Relaxed structures: P63mc MgTe(10-10) on P-3m1 BaMg2Bi2(10-11)

4 cells of MgTe(10-10) on 3 of BaMg2Bi2(10-11), with [2-423] along [1-10-1]; the film is strained by +1.7% and −2.0% in the plane and +0.0% along its normal. The learned potential PET-MAD placed the film on the substrate, for up to three pairs of terminations. DFT then relaxed up to 6 Å on each side of the interface, with the rest of the substrate held and the rest of the film rigid, and the same atoms of each slab alone.

The interface (18 Ba, 36 Bi, 76 Mg and 40 Te atoms), relaxed in r2SCAN+rVV10:
170
Lattice="-7.2907 -9.2601 0 7.2907 -9.2601 0 0 0 53.76" pbc="T T F"
Mg -2.434 -13.624 7.051
Mg 2.426 -13.624 7.051
Mg -0.004 -4.364 7.051
Bi -4.862 -12.164 7.342
Bi -0.002 -12.164 7.342
Bi 4.859 -12.164 7.342
Ba -2.431 -9.574 7.628
Ba 2.429 -9.574 7.628
Ba -0.001 -0.314 7.628
Bi -4.862 -7.038 7.872
Bi -0.002 -7.038 7.872
Bi 4.859 -7.038 7.872
Mg -0.002 -14.891 8.773
Mg -2.432 -5.631 8.773
Mg 2.429 -5.631 8.773
Mg -4.859 -11.738 10.277
Mg 0.001 -11.738 10.277
Mg 4.862 -11.738 10.277
Bi -2.431 -10.247 11.13
Bi 2.43 -10.247 11.13
Bi -0.001 -0.987 11.13
Ba -4.861 -7.654 11.413
Ba 0 -7.654 11.413
Ba 4.861 -7.654 11.413
Bi 0 -14.33 11.669
Bi -2.43 -5.07 11.669
Bi 2.43 -5.07 11.669
Mg -2.43 -12.862 12.495
Mg 2.43 -12.862 12.495
Mg 0 -3.602 12.495
Mg -2.43 -9.792 14.079
Mg 2.43 -9.792 14.079
Mg 0 -0.532 14.079
Bi -4.861 -8.324 14.905
Bi 0 -8.324 14.905
Bi 4.861 -8.324 14.905
Ba 0 -15 15.162
Ba -2.43 -5.74 15.162
Ba 2.43 -5.74 15.162
Bi -2.43 -12.416 15.418
Bi 2.43 -12.416 15.418
Bi 0 -3.156 15.418
Mg -4.861 -10.949 16.245
Mg 0 -10.949 16.245
Mg 4.861 -10.949 16.245
Mg -4.861 -7.878 17.828
Mg 0 -7.878 17.828
Mg 4.861 -7.878 17.828
Bi 0 -15.671 18.655
Bi -2.43 -6.411 18.655
Bi 2.43 -6.411 18.655
Ba -2.43 -13.087 18.911
Ba 2.43 -13.087 18.911
Ba 0 -3.827 18.911
Bi -4.861 -10.503 19.168
Bi 0 -10.503 19.168
Bi 4.861 -10.503 19.168
Mg 0 -18.295 19.994
Mg -2.43 -9.035 19.994
Mg 2.43 -9.035 19.994
Mg 0 -15.225 21.578
Mg -2.43 -5.965 21.578
Mg 2.43 -5.965 21.578
Bi -2.43 -13.757 22.404
Bi 2.43 -13.757 22.404
Bi 0 -4.497 22.404
Ba -4.857 -11.187 22.695
Ba 4.858 -11.196 22.656
Ba 0.004 -11.147 22.695
Bi 0.004 -17.902 22.873
Bi -2.437 -8.597 23.014
Bi 2.445 -8.608 22.959
Mg -4.917 -7.146 23.642
Mg 4.905 -7.139 23.644
Mg 0.027 -7.138 23.723
Mg -2.423 -13.21 25.331
Mg 2.479 -13.186 25.294
Mg -0.015 -4.059 25.274
Bi 4.94 -11.911 26.108
Bi -4.984 -11.853 26.288
Bi 0.069 -11.669 26.312
Ba 7.202 -9.247 26.378
Bi -4.973 -6.651 26.538
Bi 5.001 -6.637 26.47
Ba 2.643 -9.224 26.61
Ba -2.475 -9.223 26.72
Bi 0.063 -6.709 26.679
Mg -0.042 -14.361 27.233
Mg -2.449 -5.274 27.276
Mg 2.596 -5.328 27.306
Mg 1.621 -2.103 29.199
Mg 0.7 -11.364 29.277
Mg 1.701 -16.038 29.429
Te 3.479 -10.965 29.569
Mg 0.37 -6.495 29.622
Te -2.998 -11.029 29.674
Te -2.918 -6.362 29.943
Te 3.217 -6.358 29.931
Te -7.051 -8.985 30.327
Te 0.216 -13.843 30.516
Mg 4.62 -8.689 30.609
Te 0.165 -3.916 30.715
Mg -2.573 -13.504 30.818
Te 0.27 -9.005 30.806
Mg -2.599 -3.746 30.907
Mg -2.413 -8.83 31.176
Mg -6.364 -8.786 33.19
Mg 1.05 -13.405 33.289
Mg 1.13 -4.122 33.334
Mg 1.242 -8.767 33.393
Te 4.024 -8.751 33.357
Te -3.379 -13.376 33.458
Te 3.818 -13.368 33.491
Te -3.594 -8.752 33.604
Te 0.268 -15.704 34.667
Mg -2.507 -11.074 34.669
Te 0.268 -11.074 34.667
Mg 4.784 -11.074 34.669
Mg -2.507 -6.444 34.669
Te 0.268 -6.444 34.667
Mg 4.784 -6.444 34.669
Te 0.268 -1.814 34.667
Mg 1.138 -15.704 37.312
Te -3.377 -11.076 37.316
Mg 1.138 -11.074 37.312
Te 3.914 -11.076 37.316
Te -3.377 -6.446 37.316
Mg 1.138 -6.444 37.312
Te 3.914 -6.446 37.316
Mg 1.138 -1.814 37.312
Te 0.268 -18.019 38.61
Mg -2.507 -13.389 38.612
Te 0.268 -13.389 38.61
Mg -2.507 -8.759 38.612
Te 0.268 -8.759 38.61
Mg 4.784 -8.759 38.612
Mg -2.507 -4.129 38.612
Te 0.268 -4.129 38.61
Te -3.377 -13.391 41.258
Mg 1.138 -13.389 41.254
Te 3.914 -13.391 41.258
Mg -6.152 -8.759 41.254
Te -3.377 -8.761 41.258
Mg 1.138 -8.759 41.254
Te 3.914 -8.761 41.258
Mg 1.138 -4.129 41.254
Mg -2.468 -11.075 42.495
Mg 4.822 -11.075 42.495
Mg -2.468 -6.445 42.495
Mg 4.822 -6.445 42.495
Te 0.303 -15.704 42.582
Te 0.303 -11.074 42.582
Te 0.303 -6.444 42.582
Te 0.303 -1.814 42.582
Te -3.328 -11.081 45.162
Te 3.963 -11.081 45.162
Te -3.328 -6.451 45.162
Te 3.962 -6.451 45.162
Mg 1.115 -15.712 45.31
Mg 1.115 -11.082 45.31
Mg 1.115 -6.452 45.31
Mg 1.115 -1.821 45.31
Mg -1.999 -13.395 45.847
Mg -1.999 -8.765 45.847
Mg 5.292 -8.765 45.847
Mg -1.999 -4.135 45.847
Te 0.507 -13.398 46.72
Te -6.784 -8.768 46.72
Te 0.507 -8.768 46.72
Te 0.507 -4.138 46.72

The strained slab of P63mc MgTe(10-10) alone (40 Mg and 40 Te atoms), relaxed in r2SCAN+rVV10:
80
Lattice="-7.2907 -9.2601 0 7.2907 -9.2601 0 0 0 30.72" pbc="T T F"
Te -3.146 -11.081 6.599
Te 4.147 -11.081 6.602
Te -3.143 -6.45 6.605
Te 4.142 -6.45 6.602
Mg 1.644 -15.706 7.481
Mg -5.648 -11.077 7.483
Mg 1.644 -11.076 7.483
Mg 1.639 -6.444 7.48
Mg -2.533 -13.394 8.009
Mg -2.532 -8.765 8.009
Mg 4.757 -8.763 8.009
Mg -2.531 -4.133 8.011
Te 0.313 -18.023 8.164
Te 0.313 -13.392 8.162
Te 0.314 -8.762 8.164
Te 0.315 -4.128 8.166
Te -3.342 -13.387 10.743
Te 3.947 -13.387 10.743
Te -3.343 -8.757 10.742
Te 3.948 -8.757 10.743
Mg 1.176 -13.387 10.829
Mg -6.115 -8.756 10.83
Mg 1.177 -8.757 10.831
Mg 1.178 -4.127 10.832
Te 0.264 -15.703 12.068
Mg -2.511 -11.072 12.07
Te 0.264 -11.072 12.068
Mg 4.78 -11.072 12.07
Mg -2.511 -6.442 12.07
Te 0.264 -6.442 12.068
Mg 4.78 -6.442 12.07
Te 0.264 -1.812 12.068
Mg 1.134 -15.702 14.713
Te -3.381 -11.074 14.716
Mg 1.134 -11.072 14.713
Te 3.909 -11.074 14.716
Te -3.381 -6.444 14.716
Mg 1.134 -6.442 14.713
Te 3.909 -6.444 14.716
Mg 1.134 -1.812 14.713
Te 0.264 -18.017 16.011
Mg -2.511 -13.387 16.012
Te 0.264 -13.387 16.011
Mg -2.511 -8.757 16.012
Te 0.264 -8.757 16.011
Mg 4.78 -8.757 16.012
Mg -2.511 -4.127 16.012
Te 0.264 -4.127 16.011
Te -3.381 -13.389 18.659
Mg 1.134 -13.387 18.655
Te 3.909 -13.389 18.659
Mg -6.157 -8.757 18.655
Te -3.381 -8.759 18.659
Mg 1.134 -8.757 18.655
Te 3.909 -8.759 18.659
Mg 1.134 -4.127 18.655
Mg -2.473 -11.073 19.895
Mg 4.818 -11.073 19.895
Mg -2.473 -6.443 19.895
Mg 4.818 -6.443 19.895
Te 0.299 -15.702 19.983
Te 0.298 -11.072 19.983
Te 0.298 -6.442 19.983
Te 0.298 -1.812 19.983
Te -3.333 -11.079 22.563
Te 3.958 -11.079 22.563
Te -3.333 -6.449 22.563
Te 3.958 -6.449 22.563
Mg 1.111 -15.71 22.711
Mg 1.111 -11.08 22.711
Mg 1.111 -6.45 22.711
Mg 1.111 -1.819 22.711
Mg -2.003 -13.393 23.248
Mg -2.003 -8.763 23.248
Mg 5.288 -8.763 23.248
Mg -2.003 -4.133 23.248
Te 0.503 -13.396 24.121
Te -6.788 -8.766 24.121
Te 0.503 -8.766 24.121
Te 0.503 -4.136 24.121
